Relaxed structures from a DFT study of these cases:
- a 2-atom Re cluster on graphene
- a single Re adatom on graphene
- a 3-atom Re cluster on graphene
- a 4-atom Re cluster on graphene
- a 5-atom Re cluster on graphene
- a 6-atom Re cluster on graphene

They can include metastable forms and reference structures, such as a clean host or a free molecule. Learned potentials proposed many of the starting structures, and made any amorphous part.

A slab (C50Re5), relaxed in PBEsol:
55
Lattice="12.294 0 0 6.147 10.6469 0 0 0 18.5294" pbc="T T F"
C 7.372 0.012 1.785
C 8.599 0.719 1.78
C 6.119 0.709 1.926
C 8.62 2.152 1.929
C 9.858 2.857 1.941
C 15.999 9.21 1.949
C 11.037 10.636 1.939
C 15.995 10.644 1.941
C 0.009 0.004 2.023
C 1.234 0.715 2.022
C 3.682 0.705 1.99
C 11.084 0.721 1.985
C 1.233 2.132 2.019
C 3.685 2.132 2.034
C 6.138 2.138 1.993
C 11.077 2.142 1.958
C 2.461 2.841 2.04
C 12.303 2.846 1.998
C 7.373 2.851 1.992
C 9.843 4.262 1.992
C 12.296 4.261 2.017
C 8.605 4.972 2.034
C 11.069 4.97 2.015
C 13.525 4.97 2.042
C 8.603 6.387 2.04
C 11.059 6.387 2.027
C 13.52 6.379 2.041
C 9.832 7.096 2.02
C 12.286 7.093 2.031
C 14.755 7.083 2.03
C 4.93 8.508 2.024
C 7.375 8.516 2.036
C 9.825 8.513 1.998
C 12.274 8.507 1.993
C 14.759 8.495 1.958
C 6.158 9.225 2.033
C 8.603 9.226 2.014
C 11.048 9.223 1.96
C 13.519 9.217 1.96
C 8.603 10.644 2.011
C 4.902 2.848 2.061
C 2.461 4.258 2.054
C 4.915 4.258 2.08
C 7.377 4.276 2.06
C 3.689 4.966 2.072
C 6.148 4.97 2.08
C 3.693 6.382 2.056
C 6.149 6.386 2.07
C 4.92 7.09 2.055
C 7.375 7.095 2.051
Re 7.52 1.16 3.681
Re 13.861 9.238 4.175
Re 15.825 10.364 4.155
Re 6.916 0.061 5.828
Re 8.873 1.167 5.813

A slab (C50Re5), relaxed in rev-vdW-DF2:
55
Lattice="12.3195 0 0 6.1598 10.669 0 0 0 18.5679" pbc="T T F"
C 7.388 0.011 1.788
C 8.617 0.72 1.783
C 6.133 0.711 1.919
C 8.637 2.156 1.922
C 9.878 2.862 1.941
C 16.031 9.229 1.942
C 11.062 10.659 1.94
C 16.027 10.665 1.947
C 0.009 0.004 2.025
C 1.236 0.716 2.032
C 3.69 0.706 1.997
C 11.107 0.722 1.982
C 1.236 2.136 2.031
C 3.693 2.136 2.04
C 6.151 2.143 1.985
C 11.099 2.146 1.96
C 7.388 2.857 1.984
C 12.328 2.851 2.009
C 9.862 4.27 2
C 12.321 4.27 2.031
C 8.623 4.982 2.041
C 11.091 4.979 2.027
C 11.081 6.401 2.038
C 13.548 6.392 2.045
C 9.852 7.111 2.034
C 12.312 7.108 2.035
C 14.786 7.099 2.026
C 4.939 8.526 2.02
C 7.39 8.534 2.047
C 9.846 8.531 2.01
C 12.301 8.525 1.993
C 14.79 8.513 1.952
C 6.17 9.244 2.035
C 8.621 9.246 2.027
C 11.072 9.242 1.964
C 13.548 9.236 1.967
C 8.621 10.666 2.023
C 2.466 2.847 2.052
C 4.913 2.854 2.059
C 2.466 4.267 2.065
C 4.925 4.268 2.081
C 7.392 4.284 2.059
C 3.696 4.976 2.077
C 6.161 4.981 2.081
C 13.553 4.98 2.053
C 3.701 6.395 2.055
C 6.161 6.399 2.075
C 8.62 6.4 2.053
C 4.93 7.105 2.053
C 7.391 7.111 2.062
Re 7.536 1.163 3.714
Re 13.889 9.252 4.224
Re 15.865 10.383 4.204
Re 6.922 0.071 5.877
Re 8.895 1.183 5.862

A slab (C50Re6), relaxed in r2SCAN+rVV10:
56
Lattice="12.2745 0 0 6.1372 10.63 0 0 0 18.5" pbc="T T F"
C 6.167 4.966 1.517
C 7.356 4.273 1.693
C 6.122 2.102 1.821
C 4.891 2.811 1.821
C 4.933 4.263 1.793
C 0.001 0.003 1.943
C 2.454 0.003 1.93
C 1.228 0.71 1.937
C 3.677 0.703 1.92
C 3.666 2.114 1.889
C 7.338 2.838 1.895
C 6.158 6.361 1.914
C 7.392 7.113 1.9
C 7.374 8.521 1.908
C 6.141 9.224 1.917
C 6.131 0.684 1.993
C 11.054 0.708 1.997
C 13.496 2.126 1.987
C 2.443 2.83 1.96
C 14.715 4.245 2.02
C 3.675 4.963 1.977
C 8.591 6.409 2.039
C 15.948 6.394 1.98
C 4.905 7.1 1.96
C 14.728 7.09 2.044
C 9.821 8.504 2.026
C 14.734 8.504 2.042
C 17.189 8.515 1.955
C 8.598 9.218 1.95
C 11.049 9.208 2.041
C 15.961 9.208 2.005
C 11.042 10.622 1.983
C 13.505 10.612 2.045
C 15.966 10.621 2.026
C 8.601 0.679 2.066
C 8.594 2.115 2.148
C 11.059 2.12 2.06
C 12.277 2.835 2.072
C 12.276 4.255 2.146
C 13.502 4.963 2.1
C 13.503 6.379 2.099
C 9.822 7.096 2.099
C 12.278 7.086 2.125
C 12.273 8.502 2.079
C 13.505 9.205 2.06
C 9.835 2.826 2.159
C 8.525 4.972 2.196
C 11.062 4.972 2.229
C 11.053 6.383 2.176
C 9.819 4.252 2.354
Re 4.718 4.447 3.92
Re 6.558 2.737 3.957
Re 5.841 6.351 4.086
Re 7.639 4.798 4.294
Re 8.727 2.014 4.374
Re 9.819 4.038 4.545

A slab (C50Re6, net moment 2 μB), relaxed in r2SCAN+rVV10:
56
Lattice="12.2745 0 0 6.1372 10.63 0 0 0 18.5" pbc="T T F"
C 4.872 2.819 1.525
C 3.681 2.135 1.606
C 6.144 0.661 1.752
C 6.117 2.103 1.765
C 7.367 2.813 1.808
C 11.065 10.593 1.792
C 3.708 0.723 1.948
C 4.89 4.24 1.854
C 3.659 4.989 1.922
C 6.125 4.987 1.913
C 6.136 6.403 1.932
C 15.956 6.401 1.938
C 4.912 7.107 1.932
C 12.278 8.489 1.921
C 11.052 9.188 1.897
C 13.506 9.193 1.9
C 13.516 10.603 1.858
C 8.595 0.678 1.987
C 2.491 2.841 2.044
C 7.356 4.243 1.989
C 14.714 4.282 1.982
C 13.501 6.382 2.018
C 7.364 7.102 2.027
C 12.272 7.08 2.017
C 14.727 7.09 1.971
C 9.821 8.497 2.012
C 14.734 8.503 1.956
C 17.189 8.514 2
C 15.959 9.211 2.001
C 12.274 0.007 2.141
C 11.052 0.711 2.147
C 8.574 2.119 2.083
C 12.268 4.255 2.147
C 13.493 4.968 2.06
C 8.59 6.397 2.121
C 11.048 6.378 2.095
C 9.819 7.09 2.093
C 7.364 8.514 2.058
C 6.14 9.222 2.063
C 8.594 9.213 2.061
C 8.59 10.625 2.091
C 15.959 10.626 2.059
C 1.229 0.713 2.164
C 11.052 2.128 2.201
C 13.503 2.132 2.198
C 9.83 2.843 2.192
C 12.277 2.84 2.203
C 9.83 4.253 2.201
C 8.593 4.974 2.193
C 11.051 4.962 2.165
Re 5.804 2.017 4.021
Re 4.829 4.131 4.017
Re 3.834 0.763 4.116
Re 7.382 4.377 4.087
Re 2.867 2.817 4.186
Re 8.179 2.311 4.321

A slab (C50Re6, net moment 1 μB), relaxed in r2SCAN+rVV10:
56
Lattice="12.2745 0 0 6.1372 10.63 0 0 0 18.5" pbc="T T F"
C 8.581 6.367 1.721
C 9.837 7.085 1.651
C 9.836 8.507 1.667
C 8.582 9.225 1.747
C 7.352 7.075 1.786
C 7.352 8.517 1.798
C 11.05 4.944 1.936
C 8.593 4.955 1.945
C 11.056 6.369 1.876
C 11.056 9.221 1.882
C 2.454 0.006 1.962
C 4.912 0.015 1.955
C 12.265 0.011 2.025
C 1.221 0.718 2.026
C 3.69 0.716 1.98
C 6.135 0.711 2.038
C 9.821 2.834 2.034
C 7.359 4.242 2.022
C 9.83 4.244 1.956
C 12.274 4.249 2.025
C 6.13 4.95 2.034
C 6.13 6.374 1.991
C 12.285 7.083 2.003
C 12.283 8.506 2.004
C 6.129 9.219 1.988
C 7.366 0.001 2.073
C 9.818 0 2.089
C 8.592 0.709 2.088
C 11.044 0.711 2.065
C 3.684 2.126 2.053
C 6.135 2.125 2.067
C 8.592 2.125 2.063
C 11.047 2.129 2.055
C 13.502 2.129 2.063
C 2.455 2.835 2.072
C 4.91 2.832 2.072
C 7.365 2.83 2.063
C 12.272 2.835 2.055
C 4.907 4.249 2.079
C 2.456 4.251 2.094
C 3.682 4.96 2.099
C 13.504 4.96 2.071
C 3.683 6.378 2.108
C 13.509 6.372 2.086
C 4.905 7.091 2.058
C 14.732 7.087 2.12
C 14.731 8.504 2.118
C 17.179 8.502 2.053
C 13.508 9.217 2.087
C 15.956 9.213 2.101
Re 10.318 7.736 3.792
Re 8.13 6.506 3.989
Re 8.15 8.989 4.03
Re 9.741 6.478 5.804
Re 9.72 8.896 5.894
Re 7.652 7.738 6.057

A slab (C50Re6, net moment 1 μB), relaxed in r2SCAN+rVV10:
56
Lattice="12.2745 0 0 6.1372 10.63 0 0 0 18.5" pbc="T T F"
C 3.675 2.11 1.658
C 2.444 2.821 1.671
C 4.928 2.836 1.692
C 4.927 4.255 1.734
C 14.721 4.268 1.714
C 3.676 4.978 1.744
C 3.684 0.7 1.904
C 6.143 2.122 1.933
C 13.494 2.123 1.909
C 13.497 4.965 1.945
C 1.221 0.7 2.015
C 6.138 0.696 1.969
C 7.377 2.834 2.019
C 12.264 2.84 1.976
C 12.265 4.248 1.986
C 7.378 4.253 2.027
C 6.143 4.964 1.966
C 6.136 6.386 2.033
C 13.496 6.389 2.019
C 15.956 6.386 1.966
C 4.916 7.091 2.031
C 14.724 7.1 2.021
C 11.049 9.213 2.045
C 8.588 10.619 2.012
C 11.058 10.621 1.961
C 13.501 10.629 2.048
C 9.819 0 2.097
C 8.593 0.708 2.074
C 11.046 0.709 2.085
C 8.596 2.123 2.072
C 11.047 2.128 2.057
C 9.822 2.836 2.081
C 9.822 4.25 2.083
C 8.596 4.963 2.083
C 11.047 4.96 2.061
C 8.592 6.379 2.097
C 11.046 6.378 2.078
C 7.363 7.086 2.095
C 9.819 7.086 2.098
C 12.271 7.089 2.068
C 4.91 8.504 2.092
C 7.363 8.502 2.112
C 9.82 8.502 2.08
C 12.275 8.507 2.07
C 14.729 8.509 2.072
C 6.137 9.21 2.111
C 8.593 9.206 2.087
C 13.499 9.214 2.07
C 15.957 9.214 2.091
C 18.406 10.627 2.089
Re 2.93 2.144 3.834
Re 5.093 3.414 3.934
Re 2.932 4.65 3.97
Re 4.333 2.081 5.83
Re 2.265 3.311 5.904
Re 4.314 4.531 5.971

A slab (C50Re6, net moment 1.9 μB), relaxed in PBEsol:
56
Lattice="12.294 0 0 6.147 10.6469 0 0 0 18.5294" pbc="T T F"
C 4.879 2.822 1.49
C 3.684 2.134 1.583
C 6.13 2.11 1.722
C 6.156 0.665 1.769
C 7.377 2.821 1.771
C 4.896 4.245 1.81
C 11.083 10.61 1.811
C 3.713 0.724 1.937
C 7.368 4.248 1.939
C 3.667 4.996 1.914
C 6.131 4.995 1.89
C 6.145 6.415 1.922
C 15.982 6.412 1.932
C 4.92 7.121 1.922
C 12.298 8.502 1.935
C 11.069 9.202 1.916
C 13.527 9.208 1.911
C 13.539 10.621 1.875
C 8.61 0.679 2.004
C 2.498 2.842 2.027
C 14.738 4.286 1.985
C 13.523 6.392 2.023
C 7.375 7.113 2.026
C 12.292 7.09 2.025
C 14.751 7.101 1.971
C 9.836 8.509 2.025
C 14.758 8.517 1.959
C 17.217 8.53 1.996
C 15.985 9.227 2.003
C 8.582 2.125 2.112
C 13.515 4.975 2.07
C 8.601 6.407 2.129
C 11.064 6.388 2.106
C 9.833 7.099 2.104
C 7.375 8.528 2.062
C 6.151 9.239 2.067
C 8.608 9.226 2.072
C 8.606 10.641 2.109
C 15.986 10.644 2.07
C 12.295 0.008 2.156
C 1.234 0.713 2.187
C 11.07 0.714 2.166
C 1.236 2.136 2.222
C 11.072 2.132 2.228
C 9.845 2.848 2.222
C 12.298 2.845 2.227
C 9.846 4.259 2.22
C 12.288 4.261 2.164
C 8.602 4.978 2.195
C 11.068 4.969 2.18
Re 5.835 2.029 3.959
Re 4.845 4.142 3.952
Re 7.407 4.377 4.023
Re 3.858 0.776 4.08
Re 2.887 2.825 4.143
Re 8.21 2.319 4.283

A slab (C50Re6), relaxed in rev-vdW-DF2:
56
Lattice="12.3195 0 0 6.1598 10.669 0 0 0 18.5679" pbc="T T F"
C 4.89 2.818 1.51
C 7.403 2.83 1.579
C 3.698 2.135 1.685
C 6.165 2.124 1.657
C 6.17 0.684 1.822
C 7.393 4.245 1.82
C 4.909 4.259 1.755
C 6.153 5.002 1.79
C 3.674 5.003 1.888
C 6.159 6.415 1.926
C 16.01 6.424 1.927
C 4.925 7.131 1.949
C 11.108 10.645 1.921
C 13.565 10.647 1.898
C 8.624 0.686 1.986
C 14.768 4.293 1.994
C 13.55 6.405 2.039
C 7.393 7.126 2.045
C 14.779 7.116 1.987
C 12.323 8.525 2
C 14.786 8.536 1.99
C 17.249 8.541 2.026
C 11.095 9.232 2.012
C 13.555 9.232 1.959
C 16.015 9.245 2.023
C 3.722 0.726 2.058
C 11.091 0.713 2.147
C 8.579 2.139 2.08
C 2.501 2.852 2.101
C 9.87 4.264 2.147
C 8.625 4.982 2.101
C 13.543 4.986 2.077
C 8.621 6.418 2.105
C 11.089 6.402 2.115
C 9.857 7.118 2.126
C 12.318 7.108 2.06
C 7.388 8.544 2.105
C 9.858 8.533 2.098
C 6.162 9.253 2.095
C 8.624 9.252 2.133
C 16.011 10.665 2.063
C 12.317 0.004 2.156
C 1.232 0.714 2.185
C 11.091 2.13 2.192
C 13.549 2.133 2.197
C 9.858 2.849 2.171
C 12.325 2.843 2.202
C 12.316 4.269 2.156
C 11.094 4.977 2.154
C 8.621 10.664 2.152
Re 4.922 4.252 3.925
Re 5.953 2.108 4.034
Re 7.546 4.403 3.971
Re 3.981 0.898 4.258
Re 8.374 2.396 4.292
Re 3.009 2.978 4.266

A slab (C50Re6, net moment 0.2 μB), relaxed in PBEsol:
56
Lattice="12.294 0 0 6.147 10.6469 0 0 0 18.5294" pbc="T T F"
C 3.68 2.11 1.62
C 2.446 2.822 1.618
C 4.939 2.838 1.637
C 14.741 4.277 1.633
C 4.939 4.262 1.651
C 3.68 4.988 1.651
C 3.686 0.71 1.939
C 1.231 2.127 1.941
C 1.222 0.696 2.022
C 6.144 0.702 2.013
C 6.148 2.134 1.958
C 7.394 2.84 2.021
C 12.287 2.846 2.007
C 7.395 4.258 2.023
C 12.288 4.253 2.01
C 6.148 4.964 1.968
C 13.526 4.971 1.955
C 6.144 6.395 2.037
C 13.516 6.404 2.021
C 15.978 6.387 1.969
C 4.925 7.099 2.038
C 14.743 7.113 2.026
C 8.597 10.633 2.021
C 11.074 10.645 2.007
C 7.374 0.002 2.078
C 9.835 0 2.107
C 8.606 0.709 2.089
C 11.064 0.71 2.093
C 8.612 2.127 2.078
C 11.068 2.131 2.075
C 9.841 2.842 2.092
C 9.841 4.257 2.092
C 8.612 4.97 2.082
C 11.068 4.968 2.076
C 8.606 6.389 2.097
C 11.064 6.389 2.088
C 7.373 7.096 2.097
C 9.835 7.098 2.105
C 12.289 7.102 2.078
C 4.917 8.514 2.099
C 7.372 8.514 2.113
C 9.835 8.517 2.092
C 12.293 8.524 2.093
C 14.751 8.524 2.085
C 6.146 9.222 2.114
C 8.604 9.22 2.09
C 11.065 9.231 2.075
C 13.519 9.232 2.094
C 15.983 9.228 2.1
C 18.436 10.643 2.091
Re 2.936 2.261 3.767
Re 5.096 3.51 3.812
Re 2.943 4.755 3.808
Re 4.328 2.284 5.802
Re 2.254 3.479 5.796
Re 4.331 4.673 5.838

A slab (C50Re6, net moment 0.7 μB), relaxed in rev-vdW-DF2:
56
Lattice="12.3195 0 0 6.1598 10.669 0 0 0 18.5679" pbc="T T F"
C 3.688 2.118 1.667
C 2.452 2.831 1.677
C 4.947 2.846 1.7
C 4.946 4.271 1.738
C 14.774 4.284 1.72
C 3.689 4.996 1.75
C 3.695 0.705 1.922
C 6.165 2.133 1.949
C 13.546 2.13 1.926
C 1.224 0.699 2.015
C 6.16 0.701 1.986
C 7.408 2.845 2.017
C 12.31 2.851 1.994
C 7.408 4.268 2.025
C 12.312 4.263 2.006
C 6.166 4.979 1.976
C 13.549 4.983 1.968
C 6.158 6.407 2.045
C 13.544 6.416 2.024
C 16.012 6.406 1.986
C 4.933 7.114 2.048
C 14.775 7.127 2.027
C 8.617 10.656 2.014
C 11.098 10.663 1.98
C 7.39 0.001 2.057
C 9.855 0 2.1
C 8.625 0.711 2.078
C 11.087 0.711 2.087
C 8.63 2.132 2.07
C 11.089 2.135 2.066
C 9.86 2.847 2.084
C 9.861 4.266 2.087
C 8.629 4.981 2.08
C 11.089 4.978 2.071
C 8.624 6.402 2.099
C 11.087 6.402 2.084
C 7.39 7.111 2.101
C 9.856 7.113 2.102
C 12.316 7.116 2.07
C 4.927 8.533 2.101
C 7.388 8.532 2.115
C 9.855 8.535 2.085
C 12.319 8.54 2.076
C 14.782 8.54 2.075
C 6.158 9.242 2.114
C 8.623 9.239 2.086
C 11.088 9.249 2.056
C 13.547 9.25 2.076
C 16.016 9.247 2.097
C 18.474 10.664 2.087
Re 2.944 2.173 3.852
Re 5.102 3.433 3.946
Re 2.947 4.669 3.976
Re 4.344 2.12 5.883
Re 2.258 3.338 5.934
Re 4.328 4.549 6.008
